Relaxed structures from a DFT study of the reaction Te (adatom) + Sb (top layer) → Te (top layer) + Sb (adatom) (an adatom's exchange into the top layer) on clean GaSb(110)

They can include metastable forms and reference structures, such as a clean host or a free molecule. Learned potentials proposed many of the starting structures, and made any amorphous part.

A slab (Ga30H12Sb30Te), relaxed in r2SCAN+rVV10 with the first 24 atoms held:
73
Lattice="12.9505 0 0 0 12.2098 0 0 0 25" pbc="T T F"
H 2.158 3.586 6
H 6.475 3.586 6
H 10.792 3.586 6
H 2.158 9.691 6
H 6.475 9.691 6
H 10.792 9.691 6
H 0 0.906 6.123
H 4.317 0.906 6.123
H 8.634 0.906 6.123
H 0 7.011 6.123
H 4.317 7.011 6.123
H 8.634 7.011 6.123
Ga 0 0 7.404
Ga 4.317 0 7.404
Ga 8.634 0 7.404
Sb 2.158 4.579 7.404
Sb 6.475 4.579 7.404
Sb 10.792 4.579 7.404
Ga 0 6.105 7.404
Ga 4.317 6.105 7.404
Ga 8.634 6.105 7.404
Sb 2.158 10.684 7.404
Sb 6.475 10.684 7.404
Sb 10.792 10.684 7.404
Ga 2.158 2.937 9.479
Ga 6.486 2.97 9.532
Ga 10.781 2.97 9.532
Ga 2.158 9.086 9.522
Ga 6.487 9.092 9.525
Ga 10.78 9.092 9.525
Sb 4.329 1.437 9.58
Sb 8.634 1.422 9.596
Sb 12.938 1.437 9.58
Sb 8.634 7.547 9.585
Sb 4.328 7.575 9.553
Sb 12.94 7.575 9.553
Sb 2.158 4.554 11.572
Sb 6.481 4.47 11.731
Sb 10.787 4.469 11.732
Ga 4.351 6.029 11.658
Ga 8.634 6.009 11.721
Ga 12.915 6.029 11.658
Sb 2.158 10.579 11.723
Sb 6.475 10.556 11.747
Sb 10.792 10.556 11.748
Ga 4.325 12.107 11.715
Ga 12.942 12.108 11.716
Ga 8.634 12.115 11.761
Ga 2.16 3.057 13.705
Sb 0.002 1.499 13.846
Sb 4.316 1.498 13.845
Sb 0.04 7.471 13.841
Sb 4.274 7.471 13.84
Sb 8.634 1.5 13.899
Sb 8.633 7.529 13.892
Ga 2.157 9.064 13.925
Ga 6.469 3.056 14.013
Ga 10.798 3.057 14.015
Ga 6.44 9.033 13.962
Ga 10.826 9.033 13.963
Ga 0.016 11.683 15.509
Ga 4.302 11.682 15.508
Ga 8.633 11.653 15.517
Ga 8.632 5.571 15.645
Ga 0.108 5.626 15.732
Ga 4.205 5.627 15.732
Sb 2.153 3.801 16.31
Sb 2.159 10.367 16.266
Sb 6.455 10.384 16.27
Sb 10.813 10.386 16.269
Sb 6.424 4.3 16.39
Sb 10.838 4.3 16.393
Te 2.159 6.48 17.367

A slab (Ga30H12Sb30Te), relaxed in r2SCAN+rVV10 with the first 24 atoms held:
73
Lattice="12.9505 0 0 0 12.2098 0 0 0 25" pbc="T T F"
H 2.158 3.586 6
H 6.475 3.586 6
H 10.792 3.586 6
H 2.158 9.691 6
H 6.475 9.691 6
H 10.792 9.691 6
H 0 0.906 6.123
H 4.317 0.906 6.123
H 8.634 0.906 6.123
H 0 7.011 6.123
H 4.317 7.011 6.123
H 8.634 7.011 6.123
Ga 0 0 7.404
Ga 4.317 0 7.404
Ga 8.634 0 7.404
Sb 2.158 4.579 7.404
Sb 6.475 4.579 7.404
Sb 10.792 4.579 7.404
Ga 0 6.105 7.404
Ga 4.317 6.105 7.404
Ga 8.634 6.105 7.404
Sb 2.158 10.684 7.404
Sb 6.475 10.684 7.404
Sb 10.792 10.684 7.404
Ga 2.153 2.959 9.517
Ga 6.479 2.961 9.51
Ga 10.79 2.978 9.53
Ga 2.149 9.076 9.509
Ga 6.488 9.084 9.525
Ga 10.788 9.09 9.529
Sb 4.321 1.44 9.576
Sb 8.64 1.438 9.586
Sb 12.939 1.439 9.58
Sb 4.318 7.572 9.551
Sb 8.641 7.553 9.574
Sb 12.942 7.555 9.574
Ga 4.294 6.015 11.647
Sb 2.146 4.481 11.694
Sb 6.469 4.522 11.659
Sb 10.791 4.473 11.732
Ga 8.649 6.028 11.711
Ga 12.941 6.015 11.703
Sb 2.155 10.593 11.683
Sb 6.498 10.561 11.738
Ga 4.331 12.094 11.695
Ga 8.639 12.123 11.735
Ga 12.94 12.112 11.715
Sb 10.787 10.557 11.752
Sb 4.297 1.464 13.816
Sb 4.307 7.572 13.762
Sb 0.011 1.462 13.858
Sb 8.603 1.516 13.872
Ga 2.161 3.023 13.923
Ga 6.403 3.07 13.864
Sb 8.618 7.472 13.917
Sb 0.031 7.55 13.862
Ga 2.161 9.126 13.897
Ga 10.813 3.011 13.981
Ga 10.773 9.044 13.98
Ga 6.479 9.072 13.975
Ga 0.185 5.555 15.548
Ga -0.001 11.654 15.524
Ga 4.318 11.683 15.51
Ga 8.618 11.691 15.517
Ga 8.838 5.416 15.557
Ga 4.199 5.939 15.786
Sb 2.311 4.226 16.312
Sb 2.171 10.37 16.261
Sb 6.466 10.393 16.296
Sb 10.775 10.394 16.287
Sb 6.907 3.828 16.38
Sb 11.029 4.248 16.353
Te 6.121 6.339 17.423

A slab (Ga30H12Sb30Te), relaxed in r2SCAN+rVV10 with the first 24 atoms held:
73
Lattice="12.9505 0 0 0 12.2098 0 0 0 25" pbc="T T F"
H 2.158 3.586 6
H 6.475 3.586 6
H 10.792 3.586 6
H 2.158 9.691 6
H 6.475 9.691 6
H 10.792 9.691 6
H 0 0.906 6.123
H 4.317 0.906 6.123
H 8.634 0.906 6.123
H 0 7.011 6.123
H 4.317 7.011 6.123
H 8.634 7.011 6.123
Ga 0 0 7.404
Ga 4.317 0 7.404
Ga 8.634 0 7.404
Sb 2.158 4.579 7.404
Sb 6.475 4.579 7.404
Sb 10.792 4.579 7.404
Ga 0 6.105 7.404
Ga 4.317 6.105 7.404
Ga 8.634 6.105 7.404
Sb 2.158 10.684 7.404
Sb 6.475 10.684 7.404
Sb 10.792 10.684 7.404
Ga 2.158 2.955 9.482
Ga 6.489 2.973 9.527
Ga 10.778 2.972 9.526
Ga 2.159 9.071 9.515
Ga 6.491 9.086 9.528
Ga 10.776 9.085 9.528
Sb 4.324 1.441 9.573
Sb 8.633 1.422 9.595
Sb 12.943 1.441 9.572
Sb 8.633 7.545 9.587
Sb 4.333 7.571 9.564
Sb 12.934 7.571 9.564
Sb 2.159 4.577 11.576
Sb 6.501 4.494 11.72
Sb 10.767 4.494 11.718
Ga 4.36 6.037 11.691
Ga 12.908 6.038 11.692
Sb 2.158 10.543 11.716
Ga 4.329 12.067 11.67
Ga 8.633 12.086 11.735
Ga 12.937 12.064 11.666
Ga 8.635 6.083 11.781
Sb 6.476 10.539 11.754
Sb 10.789 10.539 11.752
Ga 2.156 2.956 13.61
Sb 0.023 1.434 13.746
Sb 4.293 1.436 13.754
Sb 8.634 1.434 13.872
Ga 6.462 2.955 13.896
Ga 10.807 2.955 13.894
Sb 4.324 7.531 13.892
Sb 12.94 7.534 13.891
Sb 8.637 7.66 13.965
Ga 2.158 9.079 13.967
Ga 6.433 9.206 14.106
Ga 10.838 9.216 14.11
Ga 8.631 5.565 15.537
Ga 4.484 5.498 15.554
Ga 12.772 5.504 15.553
Ga 8.64 11.705 15.661
Ga 4.071 12.023 15.799
Ga 0.267 12.055 15.814
Sb 2.15 4.215 15.968
Sb 6.549 4.148 16.318
Sb 10.713 4.146 16.317
Sb 2.158 10.282 16.294
Sb 6.348 10.615 16.388
Sb 10.937 10.63 16.39
Te 2.139 1.695 17.283

A slab (Ga30H12Sb30Te), relaxed in r2SCAN+rVV10 with the first 24 atoms held:
73
Lattice="12.9505 0 0 0 12.2098 0 0 0 25" pbc="T T F"
H 2.158 3.586 6
H 6.475 3.586 6
H 10.792 3.586 6
H 2.158 9.691 6
H 6.475 9.691 6
H 10.792 9.691 6
H 0 0.906 6.123
H 4.317 0.906 6.123
H 8.634 0.906 6.123
H 0 7.011 6.123
H 4.317 7.011 6.123
H 8.634 7.011 6.123
Ga 0 0 7.404
Ga 4.317 0 7.404
Ga 8.634 0 7.404
Sb 2.158 4.579 7.404
Sb 6.475 4.579 7.404
Sb 10.792 4.579 7.404
Ga 0 6.105 7.404
Ga 4.317 6.105 7.404
Ga 8.634 6.105 7.404
Sb 2.158 10.684 7.404
Sb 6.475 10.684 7.404
Sb 10.792 10.684 7.404
Ga 6.476 2.947 9.501
Ga 2.16 2.99 9.529
Ga 10.791 2.99 9.528
Ga 2.142 9.051 9.499
Ga 6.474 9.069 9.516
Ga 10.811 9.051 9.499
Sb 4.303 1.445 9.573
Sb 8.649 1.446 9.571
Sb 0.001 1.476 9.563
Sb 0.002 7.518 9.58
Sb 4.317 7.543 9.584
Sb 8.634 7.546 9.582
Ga 4.259 12.041 11.642
Ga 8.691 12.043 11.638
Sb 2.172 4.485 11.735
Sb 6.475 4.451 11.726
Sb 10.778 4.486 11.731
Ga 0 6.004 11.736
Ga 4.319 6.037 11.748
Ga 8.632 6.035 11.742
Sb 2.09 10.569 11.669
Sb 6.477 10.599 11.692
Sb 10.86 10.571 11.668
Ga 0 12.188 11.709
Ga 6.474 2.417 13.71
Sb 4.159 1.294 13.827
Sb 8.791 1.296 13.823
Sb 4.294 7.668 13.835
Sb 8.653 7.667 13.829
Sb 0.001 1.515 13.894
Sb 12.948 7.552 13.884
Ga 2.119 9.148 13.917
Ga 10.826 9.15 13.918
Ga 6.474 9.161 13.93
Ga 2.167 3.082 14.008
Ga 10.784 3.081 14.002
Sb 6.479 4.681 14.873
Ga 0 11.692 15.548
Ga 0.006 5.582 15.636
Ga 4.291 11.569 15.574
Ga 8.659 11.57 15.573
Ga 4.337 5.932 15.791
Ga 8.62 5.936 15.791
Sb 2.106 10.331 16.317
Sb 6.475 10.336 16.333
Sb 10.843 10.333 16.318
Sb 2.249 4.345 16.363
Sb 10.709 4.35 16.356
Te 6.477 6.007 17.545

A slab (Ga30H12Sb30Te), relaxed in r2SCAN+rVV10 with the first 24 atoms held:
73
Lattice="12.9505 0 0 0 12.2098 0 0 0 25" pbc="T T F"
H 2.158 3.586 6
H 6.475 3.586 6
H 10.792 3.586 6
H 2.158 9.691 6
H 6.475 9.691 6
H 10.792 9.691 6
H 0 0.906 6.123
H 4.317 0.906 6.123
H 8.634 0.906 6.123
H 0 7.011 6.123
H 4.317 7.011 6.123
H 8.634 7.011 6.123
Ga 0 0 7.404
Ga 4.317 0 7.404
Ga 8.634 0 7.404
Sb 2.158 4.579 7.404
Sb 6.475 4.579 7.404
Sb 10.792 4.579 7.404
Ga 0 6.105 7.404
Ga 4.317 6.105 7.404
Ga 8.634 6.105 7.404
Sb 2.158 10.684 7.404
Sb 6.475 10.684 7.404
Sb 10.792 10.684 7.404
Sb 4.311 1.486 9.548
Ga 2.144 2.986 9.519
Ga 6.483 2.981 9.52
Ga 10.79 2.981 9.523
Ga 2.159 9.056 9.507
Ga 6.469 9.058 9.505
Ga 10.804 9.071 9.521
Sb 8.635 1.448 9.575
Sb 12.947 1.449 9.574
Sb 4.317 7.535 9.575
Sb 8.642 7.544 9.578
Sb 12.948 7.527 9.603
Sb 2.149 4.486 11.712
Sb 6.481 4.48 11.718
Ga 4.314 6.009 11.717
Ga 8.645 6.009 11.717
Sb 2.201 10.592 11.666
Sb 6.424 10.608 11.653
Sb 10.8 10.579 11.714
Ga 0.03 12.081 11.672
Ga 8.613 12.071 11.667
Ga 4.31 12.177 11.669
Sb 10.793 4.435 11.758
Ga 12.94 6.018 11.78
Sb 0.117 1.361 13.849
Ga 10.804 2.639 13.829
Sb 8.573 7.719 13.76
Sb 8.552 1.339 13.851
Sb 4.312 1.468 13.853
Ga 6.477 3.004 13.945
Sb 0.042 7.627 13.887
Sb 4.302 7.568 13.857
Ga 2.176 9.166 13.906
Ga 6.397 9.191 13.891
Ga 2.181 3.055 13.951
Ga 10.818 9.135 13.965
Sb 10.835 4.777 15.306
Ga 8.413 5.736 15.391
Ga 4.315 11.678 15.544
Ga 4.313 5.566 15.555
Ga 0.024 11.607 15.57
Ga 8.613 11.591 15.576
Ga 0.218 6 15.938
Sb 2.172 4.272 16.308
Sb 6.481 4.279 16.313
Sb 2.197 10.342 16.312
Sb 6.433 10.333 16.308
Sb 10.796 10.353 16.341
Te 11.424 5.702 17.885

A slab (Ga30H12Sb30Te), relaxed in r2SCAN+rVV10 with the first 24 atoms held:
73
Lattice="12.9505 0 0 0 12.2098 0 0 0 25" pbc="T T F"
H 2.158 3.586 6
H 6.475 3.586 6
H 10.792 3.586 6
H 2.158 9.691 6
H 6.475 9.691 6
H 10.792 9.691 6
H 0 0.906 6.123
H 4.317 0.906 6.123
H 8.634 0.906 6.123
H 0 7.011 6.123
H 4.317 7.011 6.123
H 8.634 7.011 6.123
Ga 0 0 7.404
Ga 4.317 0 7.404
Ga 8.634 0 7.404
Sb 2.158 4.579 7.404
Sb 6.475 4.579 7.404
Sb 10.792 4.579 7.404
Ga 0 6.105 7.404
Ga 4.317 6.105 7.404
Ga 8.634 6.105 7.404
Sb 2.158 10.684 7.404
Sb 6.475 10.684 7.404
Sb 10.792 10.684 7.404
Ga 2.159 2.956 9.486
Ga 6.481 2.979 9.531
Ga 10.788 2.963 9.518
Ga 2.168 9.077 9.52
Ga 6.481 9.088 9.524
Ga 10.777 9.076 9.52
Sb 0 1.435 9.567
Sb 4.323 1.438 9.591
Sb 8.626 1.434 9.585
Sb 8.628 7.55 9.578
Sb 4.332 7.563 9.57
Sb 12.947 7.571 9.565
Sb 2.169 4.551 11.602
Sb 6.506 4.501 11.723
Sb 10.793 4.489 11.7
Ga 4.351 6.029 11.7
Ga 12.927 6.044 11.698
Ga 8.665 6.059 11.746
Sb 2.163 10.542 11.729
Sb 6.462 10.546 11.743
Sb 10.771 10.558 11.724
Ga 4.316 12.092 11.722
Ga 8.621 12.1 11.719
Ga 12.938 12.052 11.65
Ga 2.127 2.924 13.646
Sb 0.002 1.417 13.721
Sb 4.313 1.442 13.859
Sb 8.645 1.453 13.855
Ga 6.474 2.974 13.909
Ga 10.818 2.975 13.889
Sb 4.274 7.499 13.907
Sb 8.686 7.631 13.915
Sb 12.914 7.608 13.859
Ga 2.151 9.122 14.013
Ga 6.462 9.076 14
Ga 10.832 9.282 14.091
Ga 8.606 5.569 15.521
Ga 12.669 5.607 15.513
Ga 4.401 5.454 15.578
Ga 4.363 11.667 15.586
Ga 8.755 11.699 15.601
Ga 0.323 0.069 15.928
Sb 1.968 4.265 15.941
Sb 6.52 4.166 16.325
Sb 10.685 4.16 16.314
Sb 2.19 10.415 16.303
Sb 6.557 10.411 16.304
Sb 11.039 10.693 16.381
Te 1.369 2.05 17.543

A slab (Ga30H12Sb30Te), relaxed in r2SCAN+rVV10 with the first 24 atoms held:
73
Lattice="12.9505 0 0 0 12.2098 0 0 0 25" pbc="T T F"
H 2.158 3.586 6
H 6.475 3.586 6
H 10.792 3.586 6
H 2.158 9.691 6
H 6.475 9.691 6
H 10.792 9.691 6
H 0 0.906 6.123
H 4.317 0.906 6.123
H 8.634 0.906 6.123
H 0 7.011 6.123
H 4.317 7.011 6.123
H 8.634 7.011 6.123
Ga 0 0 7.404
Ga 4.317 0 7.404
Ga 8.634 0 7.404
Sb 2.158 4.579 7.404
Sb 6.475 4.579 7.404
Sb 10.792 4.579 7.404
Ga 0 6.105 7.404
Ga 4.317 6.105 7.404
Ga 8.634 6.105 7.404
Sb 2.158 10.684 7.404
Sb 6.475 10.684 7.404
Sb 10.792 10.684 7.404
Ga 10.792 2.95 9.501
Ga 2.167 2.963 9.52
Ga 6.467 2.965 9.525
Ga 2.164 9.09 9.529
Ga 6.465 9.086 9.519
Ga 10.794 9.09 9.522
Sb 0.009 1.437 9.582
Sb 4.316 1.423 9.597
Sb 8.627 1.439 9.575
Sb 0.004 7.569 9.557
Sb 4.314 7.553 9.577
Sb 8.629 7.573 9.557
Sb 10.78 4.522 11.633
Sb 2.16 4.492 11.7
Sb 6.48 4.477 11.714
Ga 0.004 6.019 11.662
Ga 4.328 6.01 11.707
Ga 8.616 6.032 11.665
Sb 6.476 10.565 11.727
Sb 10.798 10.584 11.719
Ga 0.013 12.116 11.724
Ga 8.626 12.105 11.7
Sb 2.158 10.554 11.756
Ga 4.315 12.116 11.762
Sb 8.631 1.473 13.824
Sb 8.675 7.475 13.847
Sb 12.914 7.472 13.837
Sb 4.336 1.501 13.913
Sb 12.886 1.507 13.852
Ga 2.134 2.985 13.894
Ga 10.723 3.112 13.859
Sb 4.338 7.566 13.858
Ga 6.539 9.061 13.941
Ga 10.787 9.069 13.919
Ga 6.507 3.054 13.976
Ga 2.116 9.041 13.984
Ga 4.315 11.647 15.53
Ga 8.65 11.678 15.509
Ga 12.924 11.689 15.51
Ga 4.547 5.608 15.577
Ga 12.66 5.739 15.798
Ga 8.796 5.865 15.955
Te 2.189 4.475 16.155
Sb 2.131 10.394 16.285
Sb 6.496 10.378 16.267
Sb 10.79 10.358 16.266
Sb 11.095 3.64 16.426
Sb 6.667 4.272 16.37
Sb 10.751 6.267 17.632
